Relaxed point defects in SiC (R-3m)

Each is one defect in a periodic cell, named by the atoms that it adds and removes. Nearby atoms may have rearranged, and its site needn't be the most stable one. Unless it was free, the lattice is the bulk crystal's, which may come from another functional.

C in place of one Si atom (C55Si53, charge -2), loosely relaxed in r2SCAN:
108
Lattice="-4.6191 -8.0005 0 4.6191 -8.0005 0 1.5397 -4.4447 15.4152" pbc="T T T"
Si 1.472 -13.411 1.164
Si -0.054 -10.7 1.177
Si 3.061 -10.674 1.169
Si -1.638 -8.017 1.169
Si 1.519 -8.015 1.173
Si -0.064 -5.371 1.172
Si 3.026 -5.405 1.167
Si 1.45 -2.676 1.169
C -0.053 -16.029 1.253
C -0.071 -14.466 1.786
C -1.599 -11.593 1.832
C 1.478 -11.596 1.828
C -0.065 -8.927 1.828
C -3.326 -8.831 1.784
C 3.197 -8.826 1.773
C -1.603 -6.261 1.843
C 1.466 -6.259 1.838
C -0.063 -3.603 1.833
Si -0.043 -14.287 3.69
Si -1.58 -11.579 3.708
Si 1.495 -11.581 3.708
Si -3.157 -8.894 3.69
Si -0.044 -8.915 3.709
Si 3.074 -8.893 3.688
Si -1.584 -6.248 3.712
Si 1.495 -6.248 3.71
Si -0.044 -3.581 3.708
C -1.569 -13.358 4.338
C 1.496 -13.357 4.345
C -3.117 -10.676 4.339
C 3.043 -10.675 4.342
C -1.583 -8.023 4.347
C 1.512 -8.025 4.344
C -0.036 -16.019 4.392
C -0.036 -10.685 4.358
C -0.036 -5.352 4.356
Si -1.552 -13.343 6.228
Si 1.52 -13.342 6.232
Si -3.096 -10.667 6.228
Si -0.016 -10.672 6.237
Si 3.062 -10.667 6.231
Si -1.56 -8.008 6.234
Si 1.528 -8.009 6.233
Si -0.016 -5.34 6.236
Si -0.017 -16.006 6.257
C -0.014 -14.228 6.899
C -1.553 -11.562 6.886
C 1.527 -11.562 6.89
C -3.093 -8.895 6.902
C -0.013 -8.894 6.892
C 3.067 -8.894 6.905
C -1.554 -6.229 6.888
C 1.528 -6.228 6.887
C -0.012 -3.56 6.886
C 1.552 -16.883 8.526
C 0.012 -14.214 8.523
C 3.092 -14.216 8.515
C -1.529 -11.549 8.513
C 1.553 -11.548 8.517
C 4.632 -11.548 8.513
C 0.013 -8.881 8.518
C 3.092 -8.881 8.53
C 1.554 -6.214 8.512
Si 1.555 -15.103 9.174
Si 0.015 -12.437 9.175
Si 3.099 -12.439 9.174
Si -1.524 -9.772 9.176
Si 1.555 -9.77 9.174
Si 4.636 -9.776 9.183
Si 0.018 -7.099 9.173
Si 3.091 -7.099 9.181
Si 1.556 -4.437 9.175
C 1.572 -15.092 11.056
C 0.034 -12.424 11.057
C 3.119 -12.426 11.058
C -1.504 -9.76 11.059
C 1.577 -9.757 11.054
C 4.657 -9.766 11.068
C 0.037 -7.085 11.059
C 3.107 -7.084 11.068
C 1.577 -4.423 11.06
Si 1.582 -16.866 11.703
Si 0.039 -14.195 11.702
Si 3.117 -14.197 11.698
Si -1.504 -11.533 11.722
Si 1.582 -11.528 11.698
Si 4.67 -11.539 11.73
Si 0.043 -8.863 11.696
Si 3.122 -8.862 11.702
Si 1.576 -6.18 11.729
C 1.602 -16.853 13.578
C 0.058 -14.178 13.581
C 3.137 -14.183 13.58
C -1.488 -11.521 13.609
C 1.602 -11.514 13.569
C 4.695 -11.532 13.63
C 0.065 -8.847 13.567
C 3.144 -8.846 13.573
C 1.594 -6.158 13.632
Si 1.589 -15.081 14.225
Si 0.055 -12.399 14.238
Si 3.124 -12.403 14.231
Si -1.477 -9.748 14.239
Si 1.595 -9.747 14.236
Si 4.67 -9.748 14.247
Si 0.052 -7.086 14.229
Si 3.131 -7.078 14.241
Si -3.014 -12.398 14.391

C in place of one Si atom (C55Si53, charge -4), loosely relaxed in r2SCAN:
108
Lattice="-4.6191 -8.0005 0 4.6191 -8.0005 0 1.5397 -4.4447 15.4152" pbc="T T T"
Si 1.447 -13.402 1.209
Si -0.068 -10.721 1.19
Si 3.006 -10.722 1.196
Si 1.475 -8.051 1.202
Si -1.616 -8.049 1.198
Si 4.548 -8.05 1.216
Si -0.072 -5.39 1.19
Si 3.027 -5.403 1.213
Si 1.475 -2.718 1.196
C -1.608 -11.621 1.846
C 1.459 -11.622 1.848
C -0.077 -8.948 1.847
C -0.074 -3.618 1.839
C -0.077 -14.311 1.933
C 3.004 -8.954 1.866
C -3.161 -8.946 1.867
C -1.62 -6.277 1.858
C 1.462 -6.279 1.859
Si -1.586 -11.614 3.734
Si 1.478 -11.615 3.735
Si -0.054 -8.929 3.734
Si -1.607 -6.266 3.744
Si 1.493 -6.266 3.744
Si -0.055 -3.607 3.725
Si -3.156 -8.959 3.765
Si 3.045 -8.96 3.76
Si -0.058 -14.319 3.873
C -1.594 -13.367 4.4
C 1.492 -13.37 4.399
C -3.122 -10.733 4.354
C -0.048 -10.7 4.365
C 3.026 -10.732 4.354
C -1.596 -8.041 4.36
C 1.5 -8.041 4.361
C -0.051 -5.378 4.37
C -0.046 -16.151 4.6
C -0.024 -16.515 6.115
Si -3.144 -10.649 6.227
Si 3.103 -10.641 6.227
Si -1.639 -7.986 6.237
Si 1.592 -7.98 6.238
Si -1.531 -13.306 6.293
Si 1.484 -13.306 6.29
Si -0.02 -10.658 6.251
Si -0.026 -5.342 6.257
C -3.265 -8.876 6.792
C 3.226 -8.864 6.802
C -1.589 -11.501 6.887
C 1.563 -11.499 6.885
C -0.016 -8.865 6.882
C -1.573 -6.206 6.897
C 1.53 -6.201 6.897
C -0.017 -3.575 6.9
C -0.021 -13.977 6.996
C 1.511 -16.876 8.433
C 3.13 -8.875 8.437
C 0.013 -14.201 8.549
C 3.085 -14.225 8.519
C 4.634 -11.569 8.519
C -1.533 -11.546 8.502
C 1.561 -11.546 8.501
C 0.013 -8.884 8.502
C 1.56 -6.223 8.519
Si 1.522 -15.116 9.136
Si 0.018 -12.444 9.135
Si -1.542 -9.767 9.117
Si 1.579 -9.766 9.118
Si 4.638 -9.77 9.135
Si 3.132 -7.115 9.136
Si 3.094 -12.444 9.156
Si 0.019 -7.105 9.155
Si 1.564 -4.443 9.156
C 1.583 -15.085 11.037
C 0.049 -12.394 11.042
C 3.124 -12.419 11.044
C -1.503 -9.738 11.021
C 1.6 -9.739 11.023
C 4.667 -9.75 11.03
C 0.045 -7.079 11.043
C 3.126 -7.081 11.038
C 1.591 -4.417 11.044
Si 1.59 -16.851 11.681
Si 0.052 -14.177 11.674
Si 3.126 -14.191 11.685
Si -1.484 -11.513 11.68
Si 1.593 -11.514 11.679
Si 4.674 -11.524 11.681
Si 0.054 -8.852 11.672
Si 3.14 -8.849 11.682
Si 1.597 -6.189 11.687
C 1.615 -16.85 13.564
C 0.071 -14.176 13.565
C 3.152 -14.181 13.569
C -1.467 -11.51 13.563
C 1.618 -11.511 13.562
C 4.696 -11.518 13.563
C 0.078 -8.849 13.556
C 3.161 -8.849 13.571
C 1.613 -6.178 13.573
Si 0.075 -17.756 14.246
Si -1.473 -15.075 14.233
Si 1.602 -15.08 14.227
Si -3.009 -12.402 14.243
Si 0.066 -12.402 14.234
Si 3.149 -12.406 14.235
Si -1.473 -9.746 14.243
Si 1.609 -9.746 14.234
Si 0.065 -7.08 14.23

C in place of one Si atom (C55Si53, charge -1, atomic moments summing to 0.3 μB), loosely relaxed in r2SCAN:
108
Lattice="-4.6191 -8.0005 0 4.6191 -8.0005 0 1.5397 -4.4447 15.4152" pbc="T T T"
C -0.021 -16.012 1.222
Si -1.557 -13.386 1.167
Si 1.51 -13.387 1.167
Si -3.134 -10.657 1.17
Si -0.021 -10.681 1.178
Si 3.092 -10.657 1.169
Si -1.6 -8 1.172
Si 1.552 -7.998 1.173
Si -0.025 -5.35 1.173
C -0.028 -14.443 1.767
C -1.562 -11.573 1.825
C 1.515 -11.575 1.824
C -0.027 -8.908 1.825
C -3.286 -8.809 1.765
C 3.232 -8.808 1.761
C -1.561 -6.239 1.832
C 1.507 -6.238 1.83
C -0.025 -3.582 1.826
Si -0.018 -14.275 3.688
Si -1.556 -11.566 3.709
Si 1.518 -11.566 3.711
Si -3.133 -8.881 3.687
Si -0.019 -8.902 3.712
Si 3.097 -8.881 3.687
Si -1.558 -6.235 3.712
Si 1.521 -6.235 3.711
Si -0.019 -3.567 3.709
C -1.547 -13.346 4.334
C 1.516 -13.345 4.337
C -3.097 -10.665 4.335
C 3.063 -10.665 4.337
C -1.564 -8.012 4.341
C 1.533 -8.012 4.339
C -0.016 -16.009 4.385
C -0.017 -10.674 4.354
C -0.016 -5.34 4.351
Si -1.542 -13.34 6.23
Si 1.528 -13.34 6.233
Si -3.088 -10.665 6.231
Si -0.008 -10.67 6.239
Si 3.071 -10.665 6.233
Si -1.553 -8.006 6.235
Si 1.536 -8.006 6.235
Si -0.007 -5.337 6.236
Si -0.008 -16.005 6.257
C -0.007 -14.228 6.898
C -1.547 -11.561 6.886
C 1.533 -11.562 6.889
C -3.086 -8.895 6.901
C -0.007 -8.893 6.891
C 3.074 -8.894 6.902
C -1.547 -6.228 6.888
C 1.534 -6.227 6.886
C -0.006 -3.56 6.886
C 1.546 -16.884 8.527
C 0.005 -14.215 8.523
C 3.085 -14.216 8.516
C -1.535 -11.549 8.515
C 1.546 -11.549 8.518
C 4.626 -11.548 8.515
C 0.006 -8.881 8.52
C 3.086 -8.882 8.528
C 1.547 -6.214 8.514
Si 1.548 -15.105 9.173
Si 0.005 -12.439 9.175
Si 3.09 -12.439 9.174
Si -1.533 -9.775 9.177
Si 1.547 -9.772 9.172
Si 4.626 -9.777 9.181
Si 0.01 -7.101 9.173
Si 3.083 -7.101 9.179
Si 1.548 -4.439 9.174
C 1.553 -15.103 11.059
C 0.012 -12.435 11.065
C 3.1 -12.436 11.065
C -1.525 -9.773 11.068
C 1.554 -9.769 11.058
C 4.635 -9.776 11.073
C 0.019 -7.097 11.066
C 3.088 -7.096 11.071
C 1.556 -4.435 11.066
Si 1.557 -16.877 11.701
Si 0.016 -14.208 11.7
Si 3.095 -14.21 11.698
Si 4.647 -11.551 11.73
Si -1.531 -11.548 11.727
Si 1.557 -11.541 11.698
Si 0.018 -8.876 11.697
Si 3.095 -8.876 11.699
Si 1.555 -6.193 11.729
C 1.562 -16.872 13.585
C 0.021 -14.2 13.588
C 3.1 -14.202 13.587
C -1.533 -11.546 13.633
C 1.563 -11.536 13.579
C 4.658 -11.55 13.64
C 0.023 -8.868 13.578
C 3.101 -8.869 13.579
C 1.559 -6.179 13.642
Si 1.557 -15.098 14.225
Si 0.023 -12.422 14.238
Si 3.092 -12.424 14.235
Si -1.515 -9.764 14.241
Si 1.558 -9.767 14.233
Si 4.634 -9.764 14.243
Si 0.017 -7.101 14.232
Si 3.1 -7.099 14.236
Si 1.563 -4.421 14.401
